Relaxed point defects in TiMnO4 (Cmmm)

Each is one defect in a periodic cell, named by the atoms that it adds and removes. Nearby atoms may have rearranged, and its site needn't be the most stable one. Unless it was free, the lattice is the bulk crystal's, which may come from another functional.

One O vacancy (Mn16O63Ti16, net moment 2 μB), relaxed in r2SCAN:
95
Lattice="-6.3924 -6.3315 5.8196 -6.3924 6.3315 5.8196 -25.5696 0 11.6393" pbc="T T T"
Mn -3.273 0 1.502
O -4.409 0 2.935
Mn -6.38 -3.165 4.373
O -6.347 -1.283 4.384
Mn -9.572 0 4.414
O -6.347 1.283 4.384
Mn -6.38 3.165 4.373
O -7.603 -3.192 5.82
O -10.814 0 5.82
O -8.353 0 5.82
O -7.603 3.192 5.82
Mn -9.572 0 7.225
O -9.618 -4.442 7.283
O -9.589 -1.904 7.256
O -12.791 -1.268 7.284
Mn -15.951 0 7.284
O -12.791 1.268 7.284
O -9.589 1.904 7.256
O -9.618 4.442 7.283
O -14 -3.16 8.745
O -11.574 -3.162 8.725
Ti -9.592 -3.146 8.732
O -17.193 0 8.705
Ti -12.708 0 8.726
O -10.79 0 8.674
Ti -9.592 3.146 8.732
O -14 3.16 8.745
O -11.574 3.162 8.725
O -14.765 0 8.758
Mn -16.057 0 10.137
O -15.981 -4.428 10.202
O -16.011 -1.889 10.176
O -19.208 -1.269 10.18
O -12.717 -1.248 10.232
O -12.717 1.248 10.232
O -19.208 1.269 10.18
O -16.011 1.889 10.176
O -15.981 4.428 10.202
O -20.398 -3.167 11.639
O -17.977 -3.162 11.639
Ti -15.994 -3.144 11.639
O -21.244 0 11.639
Ti -19.219 0 11.639
O -17.256 0 11.639
O -14.862 0 11.639
Ti -13.085 0 11.639
Ti -15.994 3.144 11.639
O -20.398 3.167 11.639
O -17.977 3.162 11.639
O -25.501 -1.248 13.047
O -25.501 1.248 13.047
O -22.359 -4.439 13.104
Mn -19.185 -3.162 13.099
O -22.414 -1.902 13.085
O -19.208 -1.269 13.098
O -19.208 1.269 13.098
O -22.414 1.902 13.085
Mn -19.185 3.162 13.099
O -22.359 4.439 13.104
Mn -22.324 0 13.166
O -26.785 -3.16 14.533
Ti -22.377 -3.146 14.547
O -27.55 0 14.52
Ti -22.377 3.146 14.547
O -26.785 3.16 14.533
O -24.359 -3.162 14.554
Ti -25.493 0 14.553
O -23.574 0 14.604
Ti -19.227 0 14.567
O -24.359 3.162 14.554
O -21.077 0 14.714
O -28.806 -4.43 16.014
Mn -25.578 -3.17 15.999
O -28.752 -1.892 15.994
O -25.576 -1.268 15.994
Mn -28.736 0 15.995
O -25.576 1.268 15.994
O -28.752 1.892 15.994
Mn -25.578 3.17 15.999
O -28.806 4.43 16.014
O -30.74 -3.157 17.459
Ti -28.761 -3.144 17.459
Ti -31.891 0 17.459
O -29.943 0 17.459
O -27.53 0 17.459
Ti -25.583 0 17.459
Ti -28.761 3.144 17.459
O -30.74 3.157 17.459
Mn -31.95 -3.165 18.906
O -31.916 -1.283 18.894
O -31.916 1.283 18.894
Mn -31.95 3.165 18.906
O -33.862 0 20.203
Ti -32.012 0 20.351
Mn -35.109 0 21.752
